Relaxed surfaces of TiAlRuCo (F-43m)

Miller indices refer to the conventional cell with roughly a = 5.9 Å. A slab's termination, or an adsorbate's site, needn't be the most stable one. Unless it was free, the lattice is the bulk crystal's, which may come from another functional.

A (110) slab (7 Al, 7 Co, 7 Ru and 7 Ti atoms), relaxed in PBEsol:
28
Lattice="4.167 0 0 0 5.893 0 0 0 27.201" pbc="T T F"
Al 0 5.859 7.247
Ru 2.083 1.426 7.419
Ti 0 2.959 7.376
Co 2.083 4.478 7.51
Ti 2.083 0.004 9.412
Co 0 1.488 9.42
Al 2.083 2.938 9.434
Ru 0 4.414 9.427
Al 0 -0.001 11.517
Ru 2.083 1.474 11.522
Ti 0 2.951 11.512
Co 2.083 4.421 11.524
Co 0 1.473 13.6
Al 2.083 2.948 13.6
Ru 0 4.421 13.6
Ti 2.083 5.892 13.6
Al 0 -0.001 15.684
Ru 2.083 1.474 15.679
Ti 0 2.951 15.689
Co 2.083 4.421 15.677
Ti 2.083 0.004 17.789
Co 0 1.488 17.781
Al 2.083 2.938 17.767
Ru 0 4.414 17.774
Co 2.083 4.478 19.691
Ru 2.083 1.426 19.782
Ti 0 2.959 19.825
Al 0 5.859 19.954

A (111) slab (10 Al, 10 Co, 10 Ru and 10 Ti atoms), relaxed in PBEsol with the first 22 atoms held:
40
Lattice="4.167 0 0 0 7.2174 0 0 0 31.7117" pbc="T T F"
Ti 2.083 1.203 11.603
Ti 0 4.812 11.603
Ru 0 0 12.454
Ru 2.083 3.609 12.454
Al 0 2.406 13.304
Al 2.083 6.015 13.304
Co 2.083 1.203 14.155
Co 0 4.812 14.155
Ti 0 0 15.005
Ti 2.083 3.609 15.005
Ru 0 2.406 15.856
Ru 2.083 6.015 15.856
Al 2.083 1.203 16.706
Al 0 4.812 16.706
Co 0 0 17.557
Co 2.083 3.609 17.557
Ti 0 2.406 18.408
Ti 2.083 6.015 18.408
Ru 2.083 1.203 19.258
Ru 0 4.812 19.258
Al 0 0 20.109
Al 2.083 3.609 20.109
Co 0 0.059 7.687
Ti 0 2.415 8.249
Ti 2.083 5.975 8.229
Ru 2.083 1.182 9.013
Ru 0 4.825 9.073
Al 2.083 3.594 9.861
Al 0 0.005 9.979
Co 0 2.416 10.721
Co 2.083 6.006 10.739
Co 0 2.398 20.913
Co 2.083 6.021 20.915
Ti 0 4.786 21.775
Ti 2.083 1.244 21.871
Ru 0 7.198 22.639
Ru 2.083 3.643 22.688
Al 0 2.376 23.472
Al 2.083 6.108 23.561
Co 0 4.829 23.954

A (331) slab (8 Al, 8 Co, 8 Ru and 8 Ti atoms), relaxed in PBEsol with the first 12 atoms held:
32
Lattice="4.167 0 0 2.0835 9.0818 0 0 0 25.1776" pbc="T T F"
Al 4.167 6.692 10.73
Co 2.083 5.258 11.068
Ti 4.167 3.824 11.406
Ru 2.083 2.39 11.744
Al 4.167 0.956 12.082
Co 4.167 8.604 12.42
Ti 2.083 7.17 12.758
Ru 4.167 5.736 13.096
Al 2.083 4.302 13.434
Co 4.167 2.868 13.772
Ti 2.083 1.434 14.11
Ru 0 0 14.448
Ti 4.167 2.721 7.525
Ru 2.083 1.326 7.82
Al 2.083 8.94 7.906
Co 4.167 7.696 8.489
Ti 2.083 6.231 8.684
Ru 4.167 4.763 9.049
Al 2.083 3.358 9.347
Co 4.167 1.91 9.706
Ti 2.083 0.454 10.073
Ru 2.083 8.109 10.387
Al 4.167 7.649 14.77
Co 2.083 6.265 15.112
Ti 4.167 4.761 15.465
Ru 2.083 3.3 15.834
Al 4.167 1.895 16.216
Co 2.083 0.497 16.301
Ti 2.083 8.145 16.762
Ru 4.167 6.683 17.069
Co 4.167 4.01 17.519
Al 2.083 5.29 17.491

A (210) slab (16 Al, 16 Co, 16 Ru and 16 Ti atoms), relaxed in PBEsol:
64
Lattice="5.893 0 0 0 13.1772 0 0 0 25.2418" pbc="T T F"
Al 5.884 3.876 7.428
Ti 2.95 3.791 7.481
Ru 4.447 1.999 8.082
Co 1.442 2.06 8.165
Ru 1.528 8.68 8.195
Co 4.361 8.632 8.292
Al 0.045 13.152 8.536
Al 2.957 6.647 8.609
Ti 0.014 6.793 8.613
Ti 2.938 13.14 8.679
Ru 1.474 4.695 9.263
Co 4.392 4.667 9.289
Ru 4.492 11.188 9.274
Co 1.413 11.231 9.382
Ti 5.883 2.639 9.992
Al 2.943 2.658 10.016
Ti 2.934 9.276 10.023
Al 0.014 9.247 10.065
Ru 1.476 0.647 10.613
Co 4.402 0.648 10.606
Co 1.468 7.249 10.633
Ru 4.431 7.245 10.643
Ti 5.878 11.857 11.239
Al 0 5.273 11.288
Ti 2.953 5.291 11.287
Al 2.96 11.834 11.257
Co 1.471 3.301 11.971
Ru 4.419 3.301 11.974
Ru 1.469 9.89 12.019
Co 4.42 9.878 12.009
Ti 2.939 1.309 12.602
Al 5.892 1.309 12.609
Al 2.946 7.915 12.633
Ti 5.885 7.915 12.639
Co 1.473 12.523 13.233
Ru 4.415 12.512 13.223
Ru 1.473 5.923 13.267
Co 4.417 5.923 13.27
Ti 0.007 3.933 13.955
Al 2.947 3.951 13.954
Ti 2.932 10.544 14.003
Al 0.013 10.567 13.985
Ru 1.485 1.979 14.598
Co 4.415 1.975 14.609
Co 1.455 8.576 14.636
Ru 4.423 8.577 14.629
Ti 2.937 6.585 15.249
Al 5.89 6.566 15.226
Ti 5.88 13.126 15.219
Al 2.96 13.154 15.177
Co 4.36 11.17 15.86
Ru 4.42 4.529 15.978
Co 1.445 4.557 15.953
Ru 1.545 11.213 15.967
Ti 2.96 2.431 16.628
Al 0.011 2.577 16.633
Ti 5.884 9.261 16.563
Al 2.991 9.249 16.706
Co 1.415 0.593 16.95
Ru 4.474 0.544 17.047
Co 4.388 7.164 17.077
Ru 1.5 7.225 17.159
Al 2.937 5.348 17.814
Ti 0.004 5.433 17.761
